Relaxed structures: Fm-3m Al(111) on Pnna GeAsSe(001)

15 cells of Al(111) on 2 of GeAsSe(001), with [31-4] along [100]; the film is strained by +2.4% and −1.4% in the plane and −0.2% along its normal. The learned potential PET-MAD placed the film on the substrate, for up to three pairs of terminations. DFT then relaxed up to 6 Å on each side of the interface, with the rest of the substrate held and the rest of the film rigid, and the same atoms of each slab alone.

The interface (Al90As32Ge32Se32), relaxed in r2SCAN+rVV10:
186
Lattice="10.1823 0 0 0 10.1889 0 0 0 50.4" pbc="T T F"
Se 4.739 1.583 7.548
Se 9.83 1.583 7.548
Se 2.9 8.609 7.546
Se 7.992 8.609 7.546
As 2.148 4.232 7.824
As 7.239 4.232 7.824
As 0.402 5.965 7.822
As 5.493 5.965 7.822
Ge 3.823 0 9.03
Ge 8.914 0 9.03
Ge 1.03 2.556 9.222
Ge 6.122 2.556 9.222
Ge 1.521 7.64 9.224
Ge 6.612 7.64 9.224
Ge 3.821 5.096 9.426
Ge 8.912 5.096 9.426
As 2.145 0.879 10.622
As 7.237 0.879 10.622
As 0.406 9.315 10.628
As 5.497 9.315 10.628
Se 4.718 3.491 10.902
Se 9.809 3.491 10.902
Se 2.925 6.698 10.901
Se 8.016 6.698 10.901
Se 2.181 3.502 13.525
Se 7.272 3.502 13.525
Se 0.365 6.687 13.525
Se 5.456 6.687 13.525
As 4.691 0.873 13.76
As 9.783 0.873 13.76
As 2.945 9.316 13.76
As 8.037 9.316 13.76
Ge 1.273 5.094 15.011
Ge 6.364 5.094 15.011
Ge 3.595 2.547 15.186
Ge 8.687 2.547 15.186
Ge 4.041 7.642 15.186
Ge 9.133 7.642 15.186
Ge 1.273 0 15.362
Ge 6.364 0 15.362
As 4.691 4.222 16.613
As 9.783 4.222 16.613
As 2.945 5.967 16.613
As 8.037 5.967 16.613
Se 2.181 1.592 16.848
Se 7.272 1.592 16.848
Se 0.365 8.597 16.848
Se 5.456 8.597 16.848
Se 4.726 1.592 19.446
Se 9.818 1.592 19.446
Se 2.91 8.597 19.446
Se 8.002 8.597 19.446
As 2.146 4.222 19.681
As 7.237 4.222 19.681
As 0.4 5.967 19.681
As 5.491 5.967 19.681
Ge 3.818 0 20.932
Ge 8.909 0 20.932
Ge 1.05 2.547 21.108
Ge 6.141 2.547 21.108
Ge 1.496 7.642 21.108
Ge 6.587 7.642 21.108
Ge 3.818 5.094 21.283
Ge 8.909 5.094 21.283
As 2.146 0.873 22.534
As 7.237 0.873 22.534
As 0.4 9.316 22.534
As 5.491 9.316 22.534
Se 4.726 3.502 22.769
Se 9.818 3.502 22.769
Se 2.91 6.687 22.769
Se 8.002 6.687 22.769
Se 2.17 3.569 25.323
Se 5.333 6.554 25.347
As 4.631 0.865 25.433
Se 7.27 3.455 25.39
Se 0.423 6.631 25.378
As 8.042 9.289 25.389
As 9.717 0.871 25.516
As 2.957 9.221 25.538
Ge 6.301 5.037 26.834
Ge 3.559 2.489 26.907
Ge 1.293 5.067 26.929
Ge 9.082 7.637 26.878
Ge 6.183 9.827 26.941
Ge 1.24 10.133 27.03
Ge 8.583 2.411 27.086
Ge 4.374 7.892 27.162
As 4.675 4.059 28.449
As 7.973 6.023 28.39
Se 7.009 1.272 28.544
Se 1.976 1.668 28.522
As 9.671 4.252 28.482
As 3.033 5.863 28.533
Se 0.236 8.635 28.613
Se 4.337 9.272 29.734
Al 2.583 5.378 31.141
Al 4.683 3.374 31.248
Al 10.072 4.641 31.243
Al 8.022 6.701 31.26
Al 6.736 1.328 31.374
Al 1.94 2.679 31.441
Al 0.525 7.382 31.439
Al 6.111 8.722 31.409
Al 8.725 9.44 31.438
Al 3.935 0.78 31.486
Al 9.427 1.953 31.494
Al 7.381 4.014 31.494
Al 5.323 6.044 31.51
Al 3.17 8.034 31.491
Al 1.218 10.146 31.557
Al 5.54 0.163 33.727
Al 1.459 4.249 33.741
Al 9.603 6.25 33.749
Al 4.855 7.651 33.744
Al 8.236 0.847 33.79
Al 0.783 1.522 33.813
Al 3.5 2.24 33.801
Al 6.214 2.871 33.771
Al 8.953 3.563 33.788
Al 4.168 4.902 33.753
Al 6.896 5.597 33.779
Al 2.121 6.909 33.804
Al 7.601 8.291 33.781
Al 0.1 8.984 33.803
Al 2.837 9.662 33.775
Al 9.825 0.374 36.074
Al 2.358 1.053 36.074
Al 5.073 1.732 36.074
Al 7.788 2.411 36.074
Al 0.322 3.091 36.074
Al 3.037 3.77 36.074
Al 5.752 4.449 36.074
Al 8.467 5.128 36.074
Al 1 5.808 36.074
Al 3.716 6.487 36.074
Al 6.431 7.166 36.074
Al 9.146 7.845 36.074
Al 1.679 8.525 36.074
Al 4.394 9.204 36.074
Al 7.11 9.883 36.074
Al 3.942 0.6 38.367
Al 6.657 1.279 38.367
Al 9.372 1.958 38.367
Al 1.905 2.638 38.367
Al 4.621 3.317 38.367
Al 7.336 3.996 38.367
Al 10.051 4.676 38.367
Al 2.584 5.355 38.367
Al 5.3 6.034 38.367
Al 8.015 6.713 38.367
Al 0.548 7.393 38.367
Al 3.263 8.072 38.367
Al 5.978 8.751 38.367
Al 8.694 9.43 38.367
Al 1.227 10.11 38.367
Al 5.515 0.132 40.654
Al 8.23 0.812 40.654
Al 0.763 1.491 40.654
Al 3.479 2.17 40.654
Al 6.194 2.849 40.654
Al 8.909 3.529 40.654
Al 1.442 4.208 40.654
Al 4.157 4.887 40.654
Al 6.873 5.566 40.654
Al 9.588 6.246 40.654
Al 2.121 6.925 40.654
Al 4.836 7.604 40.654
Al 7.551 8.283 40.654
Al 0.084 8.963 40.654
Al 2.8 9.642 40.654
Al 9.809 0.35 42.966
Al 2.342 1.03 42.966
Al 5.057 1.709 42.966
Al 7.773 2.388 42.966
Al 0.305 3.067 42.966
Al 3.021 3.747 42.966
Al 5.736 4.426 42.966
Al 8.451 5.105 42.966
Al 0.984 5.784 42.966
Al 3.7 6.464 42.966
Al 6.415 7.143 42.966
Al 9.13 7.822 42.966
Al 1.663 8.501 42.966
Al 4.378 9.181 42.966
Al 7.094 9.86 42.966

The strained slab of Fm-3m Al(111) alone (Al90), relaxed in r2SCAN+rVV10:
90
Lattice="10.1823 0 0 0 10.1889 0 0 0 25.6" pbc="T T F"
Al 3.976 0.625 7.038
Al 6.691 1.304 7.038
Al 9.406 1.983 7.038
Al 1.939 2.663 7.038
Al 4.655 3.342 7.038
Al 7.37 4.021 7.038
Al 10.085 4.7 7.038
Al 2.618 5.38 7.038
Al 5.333 6.059 7.038
Al 8.049 6.738 7.038
Al 0.582 7.417 7.038
Al 3.297 8.097 7.038
Al 6.012 8.776 7.038
Al 8.728 9.455 7.038
Al 1.261 10.134 7.038
Al 5.546 0.159 9.378
Al 8.261 0.838 9.378
Al 0.794 1.517 9.378
Al 3.509 2.196 9.378
Al 6.225 2.876 9.378
Al 8.94 3.555 9.378
Al 1.473 4.234 9.378
Al 4.188 4.913 9.378
Al 6.903 5.593 9.378
Al 9.619 6.272 9.378
Al 2.152 6.951 9.378
Al 4.867 7.63 9.378
Al 7.582 8.309 9.378
Al 0.115 8.989 9.378
Al 2.83 9.668 9.378
Al 9.83 0.368 11.655
Al 2.362 1.048 11.655
Al 5.078 1.727 11.655
Al 7.793 2.406 11.655
Al 0.326 3.085 11.655
Al 3.041 3.764 11.655
Al 5.757 4.444 11.655
Al 8.472 5.123 11.655
Al 1.005 5.802 11.655
Al 3.72 6.481 11.655
Al 6.436 7.161 11.655
Al 9.151 7.84 11.655
Al 1.684 8.519 11.655
Al 4.399 9.198 11.655
Al 7.114 9.878 11.655
Al 3.946 0.595 13.948
Al 6.662 1.274 13.948
Al 9.377 1.953 13.948
Al 1.91 2.632 13.948
Al 4.625 3.312 13.948
Al 7.341 3.991 13.948
Al 10.056 4.67 13.948
Al 2.589 5.349 13.948
Al 5.304 6.029 13.948
Al 8.019 6.708 13.948
Al 0.552 7.387 13.948
Al 3.268 8.066 13.948
Al 5.983 8.746 13.948
Al 8.698 9.425 13.948
Al 1.231 10.104 13.948
Al 5.52 0.127 16.235
Al 8.235 0.806 16.235
Al 0.768 1.486 16.235
Al 3.483 2.165 16.235
Al 6.198 2.844 16.235
Al 8.914 3.523 16.235
Al 1.447 4.202 16.235
Al 4.162 4.882 16.235
Al 6.877 5.561 16.235
Al 9.592 6.24 16.235
Al 2.126 6.92 16.235
Al 4.841 7.599 16.235
Al 7.556 8.278 16.235
Al 0.089 8.957 16.235
Al 2.804 9.636 16.235
Al 9.813 0.345 18.547
Al 2.347 1.024 18.547
Al 5.062 1.703 18.547
Al 7.777 2.383 18.547
Al 0.31 3.062 18.547
Al 3.025 3.741 18.547
Al 5.741 4.42 18.547
Al 8.456 5.1 18.547
Al 0.989 5.779 18.547
Al 3.704 6.458 18.547
Al 6.419 7.137 18.547
Al 9.135 7.817 18.547
Al 1.668 8.496 18.547
Al 4.383 9.175 18.547
Al 7.098 9.854 18.547
